Relaxed point defects in B12Si2Mg (Imma)

Each is one defect in a periodic cell, named by the atoms that it adds and removes. Nearby atoms may have rearranged, and its site needn't be the most stable one. Unless it was free, the lattice is the bulk crystal's, which may come from another functional.

One interstitial B atom (B97Mg8Si16, charge +2, atomic moments summing to 0.5 μB), loosely relaxed in r2SCAN:
121
Lattice="6.2358 0 -8.3672 -6.2358 0 -8.3672 0 10.7572 0" pbc="T T T"
B -0.042 1.77 -16.447
B -0.047 3.599 -16.445
B 0.898 0.57 -15.364
B -0.996 4.795 -15.354
B 0.887 4.795 -15.361
B -0.065 6.33 -15.4
B -0.054 9.795 -15.401
B -0.999 0.567 -15.35
Mg 0.886 2.631 -14.006
Si -0.085 6.941 -13.541
Si -0.08 9.187 -13.539
B -1.761 6.191 -12.869
B 1.631 6.217 -12.862
B -1.758 9.933 -12.868
B 1.642 9.926 -12.861
B 1.649 0.822 -12.253
B -1.773 4.524 -12.251
B -3.189 7.16 -12.289
B 3.065 7.159 -12.257
B -3.163 8.978 -12.256
B 3.07 8.978 -12.252
B -1.769 0.813 -12.243
B 1.645 4.584 -12.236
Si -0.08 1.531 -11.575
Si -0.024 3.751 -11.592
B -3.175 0.947 -11.221
B 3.063 0.948 -11.215
B -3.209 4.407 -11.224
B 3.053 4.428 -11.212
B -4.142 5.97 -11.167
B -2.234 6.028 -11.166
B 2.114 5.966 -11.161
B 4.004 5.967 -11.174
Mg 0.86 8.093 -11.241
B -4.119 10.175 -11.163
B -2.219 10.17 -11.175
B 2.119 10.18 -11.164
B 4.011 10.166 -11.173
B -1.632 4.454 -10.45
B -1.005 6.025 -9.767
B -0.998 10.186 -9.757
B -0.046 0.947 -9.698
B -0.044 4.406 -9.689
B 0.896 5.981 -9.742
Mg 3.985 8.078 -9.694
Mg -2.289 8.171 -9.659
B 0.901 10.161 -9.744
Si 3.043 1.553 -9.357
Si 3.04 3.807 -9.358
Si -3.179 1.527 -9.348
Si -3.258 3.755 -9.307
B -4.879 0.812 -8.685
B -1.46 0.821 -8.669
B 1.366 0.81 -8.68
B 4.765 0.821 -8.682
B -1.486 4.528 -8.653
B 1.362 4.544 -8.683
B 4.754 4.548 -8.679
B -4.906 4.597 -8.697
B -0.044 8.979 -8.659
B -0.033 7.163 -8.632
B -0.038 1.761 -8.061
B -4.887 6.213 -8.06
B -1.49 6.2 -8.055
B 4.755 6.194 -8.063
B -4.875 9.927 -8.054
B -1.471 9.928 -8.052
B 1.364 9.925 -8.051
B 4.762 9.925 -8.061
B -0.034 3.57 -8.031
B 1.349 6.183 -8.047
Si -3.206 6.938 -7.387
Si 3.037 6.924 -7.386
Si -3.193 9.186 -7.373
Si 3.045 9.177 -7.383
Mg 3.986 2.651 -7.072
B -0.99 0.558 -6.973
B 0.903 0.57 -6.988
B -1.026 4.791 -6.965
B 0.879 4.753 -6.984
B -0.063 6.311 -7.026
B -0.046 9.792 -7.028
Mg -2.226 2.613 -6.914
B -4.115 0.558 -5.578
B -2.222 0.568 -5.553
B 2.118 0.553 -5.578
B 4.01 0.578 -5.566
B -4.142 4.8 -5.578
B -2.253 4.785 -5.557
B 2.111 4.761 -5.572
B 4.017 4.77 -5.575
Mg 0.874 2.623 -5.503
B -3.185 6.33 -5.524
B 3.057 6.307 -5.523
B -3.17 9.794 -5.519
B 3.066 9.792 -5.524
Si -0.088 6.924 -5.165
Si -0.078 9.18 -5.167
B -3.168 1.769 -4.482
B 3.064 1.758 -4.49
B -3.18 3.596 -4.481
B 3.044 3.568 -4.512
B -1.773 6.192 -4.501
B 1.636 6.189 -4.5
B -1.758 9.929 -4.494
B 1.644 9.918 -4.493
B -1.76 0.811 -3.867
B 1.639 0.811 -3.878
B 1.617 4.54 -3.868
B -1.773 4.554 -3.871
Si -0.079 1.556 -3.203
Si -0.098 3.799 -3.202
Mg 0.831 8.096 -2.846
B -0.067 4.427 -1.35
B -1.017 5.951 -1.395
B 0.872 5.975 -1.387
B -1.004 10.179 -1.392
B 0.894 10.162 -1.378
B -0.051 0.946 -1.343
B -0.057 7.156 -0.304
B -0.048 8.976 -0.299

Mg in place of one Si atom (B96Mg9Si15, charge +2, atomic moments summing to 1.2 μB), loosely relaxed in r2SCAN:
120
Lattice="6.2358 0 -8.3672 -6.2358 0 -8.3672 0 10.7572 0" pbc="T T T"
B -0.023 1.776 -16.446
B -0.023 3.602 -16.428
B -0.967 0.597 -15.378
B 0.945 0.58 -15.368
B 0.004 6.329 -15.373
B 0.001 9.813 -15.409
B -0.953 4.782 -15.337
B 0.931 4.797 -15.327
Mg -0.919 2.699 -13.884
Si -0.021 9.168 -13.557
Si -0.02 6.905 -13.503
B -1.726 9.991 -12.902
B 1.719 9.983 -12.905
B -1.672 6.128 -12.822
B 1.671 6.116 -12.827
B -1.941 0.904 -12.347
B 1.921 0.883 -12.327
B -3.084 8.992 -12.26
B 3.121 8.983 -12.258
B -1.699 4.428 -12.194
B 1.688 4.407 -12.2
B -3.058 7.133 -12.229
B 3.107 7.118 -12.229
Mg -0.01 0.453 -11.741
Si 0.029 3.422 -11.41
B -3.209 1.001 -11.236
B 3.19 0.986 -11.222
B -3.132 4.394 -11.194
B 3.124 4.386 -11.19
Mg 1.006 7.971 -11.197
B -4.083 10.189 -11.187
B 4.097 10.165 -11.182
B -2.2 10.261 -11.203
B 2.206 10.251 -11.198
B -4.037 5.942 -11.139
B -2.129 5.9 -11.144
B 2.154 5.872 -11.139
B 4.06 5.946 -11.142
B -0.963 10.29 -9.786
B 0.961 10.259 -9.781
B -0.005 4.357 -9.657
B -0.932 5.893 -9.746
B 0.952 5.906 -9.738
Mg -2.169 7.998 -9.67
B -0.004 1.111 -9.619
Mg 4.125 8.033 -9.645
Si -3.13 1.593 -9.373
Si 3.159 1.589 -9.359
Si -3.11 3.825 -9.322
Si 3.149 3.819 -9.315
B -4.828 0.82 -8.696
B 4.824 0.819 -8.694
B -1.436 0.888 -8.678
B 1.428 0.879 -8.681
B -4.825 4.562 -8.657
B 4.825 4.558 -8.655
B 0.023 7.134 -8.691
B 0.016 9.017 -8.727
B -1.419 4.533 -8.639
B 1.418 4.535 -8.641
B -4.822 9.932 -8.069
B 4.82 9.933 -8.065
B -1.427 9.967 -8.103
B 1.416 9.965 -8.101
B -0.023 1.808 -8.004
B -0.02 3.613 -8
B -4.819 6.2 -8.032
B -1.415 6.189 -8.043
B 1.419 6.191 -8.045
B 4.824 6.196 -8.03
Si -3.137 6.933 -7.354
Si 3.101 6.934 -7.36
Si -3.136 9.184 -7.416
Si 3.089 9.185 -7.418
Mg -4.084 2.712 -7.087
B -0.002 9.805 -7.085
B -0.955 0.589 -6.992
B 0.928 0.576 -6.992
Mg 2.204 2.723 -7.025
B -0.959 4.803 -6.954
B 0.005 6.34 -7.018
B 0.939 4.818 -6.946
B -4.017 0.615 -5.63
B -2.13 0.569 -5.601
B 2.098 0.582 -5.606
B 3.99 0.609 -5.648
B -3.093 9.808 -5.556
B 3.094 9.809 -5.561
Mg -0.915 2.73 -5.496
B -4.094 4.746 -5.537
B -2.178 4.808 -5.546
B 2.15 4.805 -5.543
B 4.066 4.77 -5.542
B -3.142 6.301 -5.492
B 3.149 6.313 -5.494
Si -0.022 9.171 -5.219
Si -0.022 6.935 -5.15
B -3.026 1.801 -4.529
B 2.967 1.815 -4.541
B -3.097 3.591 -4.485
B 3.051 3.6 -4.489
B -1.716 6.199 -4.466
B 1.72 6.207 -4.471
B -1.697 9.92 -4.509
B 1.694 9.924 -4.52
B -1.652 0.805 -3.895
B 1.637 0.806 -3.909
B 1.694 4.566 -3.852
B -1.699 4.558 -3.845
Si 0.012 1.582 -3.202
Si 0.019 3.822 -3.174
Mg 0.959 8.043 -2.87
B -0.005 0.951 -1.351
B -0.937 5.941 -1.365
B 0.962 5.964 -1.357
B -0.934 10.179 -1.398
B 0.949 10.165 -1.393
B -0.001 4.425 -1.32
B 0.025 7.148 -0.278
B 0.023 8.977 -0.297

Mg in place of one Si atom (B96Mg9Si15, charge +4), loosely relaxed in r2SCAN:
120
Lattice="6.2358 0 -8.3672 -6.2358 0 -8.3672 0 10.7572 0" pbc="T T T"
B -0.001 1.793 -16.458
B 0 3.609 -16.468
B -0.956 0.619 -15.364
B 0.957 0.618 -15.363
B -0.956 4.787 -15.37
B 0.957 4.789 -15.367
B -0.001 6.334 -15.418
B 0 9.826 -15.403
Mg -0.004 2.835 -14.093
Si -0.001 6.907 -13.567
Si -0.001 9.168 -13.569
B -1.717 9.98 -12.883
B 1.716 9.981 -12.885
B -1.66 6.136 -12.833
B 1.661 6.138 -12.833
B -2.003 0.85 -12.316
B 1.997 0.855 -12.317
B -3.11 8.979 -12.254
B 3.11 8.982 -12.254
B -1.702 4.424 -12.22
B 1.701 4.426 -12.221
B -3.077 7.145 -12.246
B 3.078 7.146 -12.245
Mg -0.002 0.281 -11.727
Si 0.002 3.464 -11.473
B -3.209 0.997 -11.204
B 3.206 0.998 -11.206
B -3.125 4.406 -11.216
B 3.125 4.407 -11.216
B -2.12 5.906 -11.151
B 2.123 5.909 -11.152
B -4.053 5.975 -11.169
B 4.056 5.973 -11.167
B -4.105 10.155 -11.171
B -2.209 10.231 -11.168
B 2.208 10.231 -11.172
B 4.106 10.158 -11.17
Mg 0.008 7.591 -11.112
Mg -3.379 7.917 -9.761
Mg 3.387 7.919 -9.76
B -0.995 10.234 -9.775
B 0.99 10.231 -9.775
B -0.957 5.876 -9.726
B 0.955 5.878 -9.724
B -0.002 1.001 -9.559
B 0 4.316 -9.646
Si -3.141 3.817 -9.363
Si 3.14 3.819 -9.363
Si -3.164 1.589 -9.346
Si 3.16 1.587 -9.348
B -4.827 0.823 -8.678
B 4.826 0.823 -8.679
B -1.441 0.885 -8.679
B 1.438 0.883 -8.68
B -4.82 4.57 -8.68
B 4.82 4.57 -8.682
B -0.001 7.119 -8.663
B -0.001 8.985 -8.717
B -1.425 4.501 -8.643
B 1.424 4.503 -8.641
B -4.811 6.219 -8.053
B 4.81 6.218 -8.055
B -4.819 9.931 -8.052
B 4.818 9.931 -8.052
B -1.42 9.958 -8.09
B 1.42 9.957 -8.091
B 0 1.807 -8.014
B 0 3.582 -8.01
B -1.42 6.173 -8.045
B 1.419 6.174 -8.043
Si -3.114 9.207 -7.395
Si 3.113 9.208 -7.395
Si -3.108 6.932 -7.337
Si 3.107 6.93 -7.337
B 0 9.814 -7.107
B -0.949 0.605 -6.991
B 0.95 0.603 -6.991
B -0.961 4.77 -6.959
B 0.962 4.772 -6.957
B -0.001 6.311 -7.028
Mg -3.05 2.88 -6.938
Mg 3.046 2.878 -6.937
B -2.104 0.615 -5.592
B 2.103 0.613 -5.593
B -4.035 0.653 -5.63
B 4.032 0.654 -5.627
Mg -0.008 2.716 -5.585
B 4.09 4.748 -5.545
B -4.093 4.752 -5.547
B -2.154 4.796 -5.537
B 2.151 4.797 -5.539
B -3.148 6.31 -5.487
B 3.148 6.308 -5.487
B -3.088 9.835 -5.537
B 3.087 9.833 -5.536
Si 0 6.944 -5.176
Si -0.001 9.193 -5.244
B -2.989 1.839 -4.515
B 2.987 1.839 -4.514
B -3.061 3.603 -4.471
B 3.06 3.602 -4.47
B -1.715 6.219 -4.482
B 1.717 6.219 -4.483
B -1.702 9.947 -4.498
B 1.701 9.945 -4.498
B -1.635 0.821 -3.892
B 1.633 0.819 -3.893
B -1.687 4.574 -3.854
B 1.686 4.574 -3.855
Si 0 1.589 -3.16
Si 0.001 3.83 -3.174
Mg 0.007 8.08 -2.77
B -0.961 5.991 -1.374
B 0.96 5.993 -1.372
B -0.949 10.154 -1.374
B 0.945 10.152 -1.372
B -0.001 0.946 -1.326
B 0 4.451 -1.332
B 0 7.176 -0.283
B -0.001 8.977 -0.277

Mg in place of one Si atom (B96Mg9Si15, charge -2), loosely relaxed in r2SCAN:
120
Lattice="6.2358 0 -8.3672 -6.2358 0 -8.3672 0 10.7572 0" pbc="T T T"
B 0.021 3.591 -16.451
B 0.02 1.761 -16.445
B -0.944 0.567 -15.352
B 0.978 0.581 -15.357
B -0.935 4.794 -15.365
B 0.957 4.771 -15.359
B -0.001 6.312 -15.401
B -0.003 9.808 -15.374
Mg 1.004 2.6 -13.746
Si 0.018 6.958 -13.554
Si 0.026 9.198 -13.511
B -1.71 6.207 -12.887
B 1.706 6.206 -12.88
B -1.722 9.935 -12.86
B 1.732 9.939 -12.871
B -1.85 0.783 -12.276
B 1.823 0.825 -12.305
B -1.713 4.565 -12.261
B -3.149 7.147 -12.266
B 3.104 7.15 -12.265
B 1.714 4.57 -12.248
B -3.153 8.96 -12.247
B 3.108 8.969 -12.248
Si -0.006 3.874 -11.621
Mg -0.037 1.478 -11.527
B -3.152 0.929 -11.203
B 3.155 0.936 -11.214
B -3.118 4.417 -11.227
B 3.124 4.419 -11.222
B -2.184 5.947 -11.182
B 4.057 5.944 -11.176
B -4.072 5.963 -11.182
B 2.17 5.967 -11.183
Mg -0.963 8.081 -11.244
B -4.094 10.136 -11.158
B -2.19 10.201 -11.168
B 2.16 10.203 -11.186
B 4.068 10.16 -11.153
B -0.952 5.948 -9.764
B 0.93 5.936 -9.764
B 0.001 4.395 -9.737
Mg -4.081 8.054 -9.684
Mg 2.104 8.092 -9.7
B -0.948 10.195 -9.729
B 0.921 10.222 -9.74
B -0.004 0.959 -9.551
Si -3.134 3.797 -9.364
Si 3.097 3.796 -9.358
Si -3.136 1.559 -9.335
Si 3.099 1.559 -9.344
B -4.823 0.808 -8.678
B 4.823 0.804 -8.686
B -4.817 4.543 -8.688
B -1.412 4.534 -8.695
B 1.409 4.534 -8.69
B 4.819 4.548 -8.697
B -0.023 7.138 -8.671
B -0.024 8.972 -8.657
B -1.423 0.806 -8.618
B 1.423 0.815 -8.619
B -4.822 6.182 -8.062
B -1.417 6.18 -8.078
B 1.409 6.181 -8.071
B 4.821 6.186 -8.068
B 0.02 1.749 -7.994
B 0.016 3.589 -8.046
B -4.822 9.925 -8.036
B -1.418 9.906 -8.036
B 1.413 9.913 -8.034
B 4.82 9.925 -8.04
Si -3.097 6.922 -7.41
Si 3.13 6.921 -7.416
Si -3.103 9.153 -7.374
Si 3.138 9.163 -7.377
Mg -2.162 2.658 -7.026
Mg 4.112 2.676 -7.038
B -0.938 4.797 -6.995
B 0.949 4.783 -6.996
B -0.007 6.318 -7.041
B -0.003 9.775 -7.015
B -0.931 0.535 -6.934
B 0.952 0.545 -6.939
B -3.98 0.545 -5.597
B 2.138 0.538 -5.561
B -2.105 0.55 -5.556
B 4.018 0.568 -5.572
B -4.054 4.793 -5.582
B -2.161 4.786 -5.579
B 2.169 4.803 -5.584
B 4.061 4.783 -5.581
Mg 0.944 2.666 -5.511
B -3.121 6.326 -5.539
B 3.111 6.329 -5.543
B -3.086 9.77 -5.521
B 3.091 9.775 -5.52
Si 0.015 6.926 -5.183
Si 0.024 9.157 -5.153
B -3.022 1.75 -4.501
B 3.083 1.752 -4.494
B -3.075 3.598 -4.504
B 3.12 3.597 -4.506
B -1.703 6.194 -4.512
B 1.698 6.195 -4.508
B -1.683 9.905 -4.48
B 1.692 9.908 -4.479
B -1.664 0.791 -3.863
B 1.669 0.793 -3.86
B -1.697 4.552 -3.886
B 1.698 4.552 -3.885
Si -0.018 1.56 -3.182
Si -0.015 3.802 -3.21
Mg -0.967 8.053 -2.868
B 0.002 4.421 -1.352
B 0.935 5.941 -1.394
B -0.95 5.958 -1.393
B -0.957 10.145 -1.369
B 0.929 10.156 -1.371
B 0.002 0.928 -1.336
B -0.021 7.14 -0.3
B -0.022 8.969 -0.278

Mg in place of one Si atom (B96Mg9Si15, charge +3, atomic moments summing to 0.6 μB), loosely relaxed in r2SCAN:
120
Lattice="6.2358 0 -8.3672 -6.2358 0 -8.3672 0 10.7572 0" pbc="T T T"
B -0.025 1.782 -16.446
B -0.021 3.606 -16.424
B -0.976 0.596 -15.383
B 0.932 0.586 -15.367
B 0.007 6.334 -15.375
B -0.004 9.813 -15.411
B -0.952 4.789 -15.338
B 0.933 4.802 -15.325
Mg -0.934 2.71 -13.929
Si -0.034 9.162 -13.567
Si -0.016 6.893 -13.495
B -1.737 9.98 -12.904
B 1.696 9.982 -12.893
B -1.673 6.123 -12.828
B 1.677 6.119 -12.822
B -1.954 0.885 -12.359
B 1.995 0.841 -12.314
B -3.093 8.984 -12.259
B -1.714 4.423 -12.208
B 1.711 4.419 -12.196
B -3.06 7.131 -12.23
B 3.108 7.121 -12.225
B 3.118 8.979 -12.247
Mg -0.021 0.396 -11.748
Si 0.038 3.441 -11.453
B -3.209 1.003 -11.235
B 3.196 0.99 -11.2
B -3.14 4.391 -11.199
B 3.138 4.39 -11.192
Mg 0.971 7.936 -11.167
B -4.088 10.185 -11.183
B 2.207 10.236 -11.172
B 4.106 10.164 -11.172
B -2.207 10.255 -11.204
B -4.038 5.945 -11.14
B -2.129 5.894 -11.149
B 2.165 5.877 -11.133
B 4.073 5.952 -11.141
B -0.927 5.883 -9.756
B -0.967 10.286 -9.791
B 0.967 10.252 -9.775
B 0.004 4.346 -9.657
B 0.958 5.896 -9.74
Mg -2.195 7.979 -9.694
B 0.011 1.086 -9.606
Mg 4.115 8.02 -9.641
Si -3.133 1.598 -9.37
Si 3.166 1.595 -9.338
Si -3.111 3.825 -9.328
Si 3.157 3.821 -9.309
B -4.826 0.824 -8.69
B 4.827 0.818 -8.697
B -1.436 0.895 -8.687
B 1.432 0.876 -8.677
B -4.822 4.564 -8.654
B 4.83 4.563 -8.656
B 0.023 7.129 -8.697
B 0.016 9.01 -8.726
B -1.416 4.526 -8.646
B 1.42 4.531 -8.64
B -1.413 6.187 -8.053
B -4.825 9.935 -8.064
B 4.817 9.932 -8.069
B -1.427 9.971 -8.104
B 1.417 9.961 -8.094
B -0.02 1.811 -8.004
B -0.017 3.611 -8.001
B -4.816 6.204 -8.031
B 1.42 6.19 -8.047
B 4.827 6.201 -8.033
Si -3.134 6.933 -7.356
Si 3.103 6.931 -7.361
Si -3.143 9.193 -7.415
Si 3.091 9.18 -7.422
Mg -4.068 2.735 -7.097
B -0.007 9.807 -7.092
B -0.956 0.595 -6.997
B 0.927 0.577 -6.989
Mg 2.212 2.74 -6.991
B -0.96 4.805 -6.96
B 0.003 6.341 -7.023
B 0.937 4.817 -6.947
B 3.981 0.601 -5.656
B -4.045 0.631 -5.629
B -2.132 0.584 -5.603
B 2.093 0.58 -5.607
B 4.059 4.768 -5.551
B 3.079 9.799 -5.561
Mg -0.877 2.752 -5.508
B -4.086 4.75 -5.54
B -2.17 4.812 -5.548
B 2.142 4.812 -5.543
B -3.134 6.306 -5.487
B 3.145 6.315 -5.495
B -3.1 9.822 -5.548
Si -0.022 6.949 -5.154
Si -0.033 9.178 -5.216
B -3.022 1.826 -4.527
B 2.966 1.815 -4.543
B -3.079 3.601 -4.481
B 3.037 3.599 -4.495
B -1.709 6.205 -4.467
B 1.716 6.214 -4.471
B -1.718 9.937 -4.504
B 1.684 9.927 -4.514
B -1.648 0.811 -3.896
B 1.636 0.804 -3.911
B 1.687 4.571 -3.854
B -1.684 4.567 -3.848
Si 0.014 1.582 -3.196
Si 0.02 3.825 -3.175
Mg 0.932 8.031 -2.849
B -0.93 5.944 -1.364
B 0.968 5.963 -1.355
B -0.93 10.177 -1.396
B 0.951 10.166 -1.389
B -0.001 0.953 -1.346
B 0.004 4.426 -1.317
B 0.029 7.152 -0.279
B 0.023 8.977 -0.298

Mg in place of one Si atom (B96Mg9Si15, charge +1, atomic moments summing to 0.6 μB), loosely relaxed in r2SCAN:
120
Lattice="6.2358 0 -8.3672 -6.2358 0 -8.3672 0 10.7572 0" pbc="T T T"
B -0.028 1.768 -16.465
B -0.021 3.59 -16.42
B 0.935 0.574 -15.392
B 0.005 6.317 -15.356
B -0.006 9.807 -15.429
B -0.947 4.764 -15.314
B 0.928 4.784 -15.311
Mg -0.886 2.645 -13.731
Si -0.031 9.171 -13.572
Si -0.019 6.903 -13.479
B -1.743 9.986 -12.945
B 1.713 9.974 -12.923
B -1.666 6.114 -12.799
B 1.661 6.097 -12.801
B -1.89 0.919 -12.42
B 1.929 0.862 -12.349
B -3.084 8.992 -12.28
B 3.116 8.979 -12.271
B 1.682 4.371 -12.155
B -3.058 7.13 -12.22
B 3.101 7.111 -12.22
B -1.699 4.404 -12.149
Mg -0.012 0.514 -11.745
B -3.186 1.006 -11.281
Si 0.003 3.349 -11.28
B -2.182 10.279 -11.25
B 3.191 0.982 -11.238
B -3.144 4.394 -11.171
B 3.13 4.383 -11.169
Mg 0.996 7.988 -11.186
B -4.068 10.194 -11.211
B 2.201 10.248 -11.213
B 4.096 10.159 -11.203
B -4.04 5.947 -11.124
B -2.132 5.901 -11.123
B 2.153 5.874 -11.116
B 4.059 5.944 -11.129
B -0.946 10.323 -9.823
B 0.952 10.29 -9.804
B 0.014 1.247 -9.674
B -0.929 5.905 -9.72
B 0.954 5.918 -9.71
Mg -2.165 8.024 -9.701
Mg 4.114 8.021 -9.656
B 0.004 4.39 -9.626
Si -3.131 1.595 -9.401
Si 3.156 1.584 -9.372
Si -3.108 3.823 -9.3
Si 3.151 3.819 -9.294
B -4.828 0.816 -8.72
B 4.823 0.811 -8.725
B -1.427 0.915 -8.71
B 1.423 0.899 -8.692
B 0.024 7.149 -8.68
B 0.015 9.04 -8.747
B -1.418 4.548 -8.613
B 1.422 4.549 -8.609
B 4.829 4.549 -8.636
B -4.824 4.557 -8.641
B -4.825 9.929 -8.087
B 4.818 9.926 -8.092
B -1.426 9.991 -8.143
B 1.411 9.982 -8.128
B -0.021 1.825 -8.003
B -0.015 3.632 -7.976
B -4.818 6.193 -8.015
B -1.414 6.202 -8.021
B 1.422 6.204 -8.018
B 4.828 6.188 -8.013
Si 3.081 9.184 -7.454
Si -3.133 9.191 -7.444
Si -3.138 6.942 -7.339
Si 3.112 6.935 -7.341
Mg -4.084 2.693 -7.093
B -0.01 9.816 -7.104
B -0.958 0.598 -7.019
B 0.919 0.581 -7.009
B 5.246 0.589 -7.042
Mg 2.243 2.713 -6.99
B 0.006 6.353 -6.997
B -0.957 4.816 -6.933
B 0.944 4.826 -6.922
B 3.959 0.585 -5.69
B -4.023 0.606 -5.648
B -2.136 0.571 -5.623
B 2.086 0.572 -5.631
B -3.095 9.804 -5.576
B 3.07 9.791 -5.589
Mg -0.902 2.726 -5.519
B -4.102 4.727 -5.51
B 4.078 4.749 -5.513
B -2.177 4.806 -5.525
B 2.151 4.807 -5.521
B -3.152 6.292 -5.474
B 3.158 6.305 -5.474
Si -0.032 9.175 -5.231
Si -0.024 6.945 -5.127
B 2.973 1.795 -4.565
B -3.027 1.796 -4.538
B -3.089 3.584 -4.47
B 3.04 3.593 -4.479
B -1.716 6.195 -4.45
B 1.719 6.209 -4.454
B -1.703 9.916 -4.532
B 1.683 9.917 -4.538
B -1.655 0.8 -3.915
B 1.644 0.804 -3.932
B -1.695 4.557 -3.829
B 1.687 4.569 -3.834
Si 0.014 1.566 -3.23
Si 0.017 3.807 -3.168
Mg 0.96 8.06 -2.868
B -0.004 0.941 -1.373
B -0.932 10.167 -1.423
B 0.953 10.16 -1.414
B 0.001 4.417 -1.307
B -0.936 5.933 -1.346
B 0.963 5.959 -1.341
B 0.026 7.14 -0.269
B 0.023 8.968 -0.312

Mg in place of one Si atom (B96Mg9Si15, charge -1, atomic moments summing to 0.6 μB), loosely relaxed in r2SCAN:
120
Lattice="6.2358 0 -8.3672 -6.2358 0 -8.3672 0 10.7572 0" pbc="T T T"
B 0.023 1.763 -16.435
B 0.023 3.593 -16.444
B 0.98 0.577 -15.356
B -0.935 4.796 -15.358
B 0.96 4.777 -15.357
B -0.002 6.316 -15.399
B -0.004 9.806 -15.374
B -0.936 0.568 -15.334
Mg 1.006 2.616 -13.751
Si 0.017 6.953 -13.546
Si 0.026 9.195 -13.506
B -1.717 6.213 -12.883
B 1.713 6.215 -12.882
B 1.736 9.936 -12.877
B -1.718 9.93 -12.84
B 1.818 0.824 -12.321
B -1.712 4.575 -12.255
B 1.718 4.582 -12.25
B -3.161 7.148 -12.266
B 3.112 7.156 -12.266
B 3.113 8.973 -12.252
B -1.844 0.771 -12.224
B -3.161 8.957 -12.243
Si -0.014 3.876 -11.669
Mg -0.009 1.476 -11.553
B -3.164 0.922 -11.187
B 3.151 0.944 -11.227
B -3.116 4.421 -11.224
B 3.129 4.427 -11.226
B 4.064 5.95 -11.176
B -4.08 5.96 -11.181
B -2.191 5.952 -11.179
B 2.176 5.974 -11.186
Mg -0.967 8.059 -11.247
B -4.109 10.134 -11.157
B 2.157 10.207 -11.199
B 4.064 10.166 -11.155
B -2.211 10.173 -11.145
B 0.002 4.38 -9.75
B -0.956 5.942 -9.772
B 0.933 5.933 -9.775
B 0.919 10.204 -9.756
Mg -4.091 8.054 -9.676
Mg 2.133 8.084 -9.697
B -0.979 10.168 -9.73
B -0.034 0.911 -9.543
Si 3.1 1.561 -9.35
Si -3.136 3.79 -9.363
Si 3.102 3.802 -9.363
Si -3.151 1.557 -9.328
B -4.83 0.805 -8.675
B 4.816 0.809 -8.669
B -4.817 4.544 -8.685
B -1.408 4.53 -8.701
B 1.41 4.533 -8.698
B 4.822 4.549 -8.691
B -0.023 7.132 -8.682
B -0.026 8.968 -8.664
B -1.446 0.799 -8.615
B 1.419 0.818 -8.642
B 0.017 3.586 -8.059
B -4.823 6.183 -8.06
B -1.416 6.177 -8.083
B 1.412 6.18 -8.077
B 4.818 6.187 -8.064
B 0.013 1.755 -8.008
B -4.826 9.922 -8.039
B -1.419 9.9 -8.032
B 1.414 9.914 -8.049
B 4.815 9.926 -8.034
Si -3.095 6.924 -7.407
Si 3.129 6.93 -7.404
Si -3.104 9.156 -7.381
Si 3.134 9.168 -7.376
B 0.958 0.555 -6.954
Mg -2.172 2.668 -7.017
Mg 4.115 2.681 -7.042
B -0.935 4.793 -6.999
B 0.955 4.778 -7.001
B -0.003 6.313 -7.046
B 0.002 9.777 -7.023
B -0.929 0.54 -6.939
B -3.979 0.545 -5.602
B 2.155 0.55 -5.56
B -2.103 0.553 -5.563
B -4.046 4.801 -5.58
B -2.152 4.791 -5.576
B 2.171 4.795 -5.581
B 4.062 4.786 -5.576
B 4.044 0.575 -5.546
Mg 0.955 2.672 -5.499
B -3.113 6.331 -5.537
B 3.103 6.326 -5.537
B -3.081 9.77 -5.526
B 3.101 9.783 -5.514
Si 0.019 6.929 -5.187
Si 0.03 9.16 -5.163
B -3.026 1.752 -4.509
B 3.1 1.758 -4.477
B -3.071 3.602 -4.503
B 3.129 3.594 -4.49
B -1.695 6.198 -4.51
B 1.691 6.187 -4.508
B -1.679 9.912 -4.483
B 1.692 9.914 -4.484
B -1.663 0.797 -3.869
B 1.671 0.796 -3.858
B 1.699 4.546 -3.882
B -1.69 4.554 -3.884
Si -0.016 1.561 -3.181
Si -0.016 3.794 -3.205
Mg -0.962 8.057 -2.879
B 0.931 5.942 -1.391
B -0.953 5.957 -1.388
B -0.965 10.151 -1.363
B 0.918 10.156 -1.372
B -0.006 0.931 -1.327
B 0.003 4.42 -1.346
B -0.025 7.142 -0.297
B -0.03 8.969 -0.278
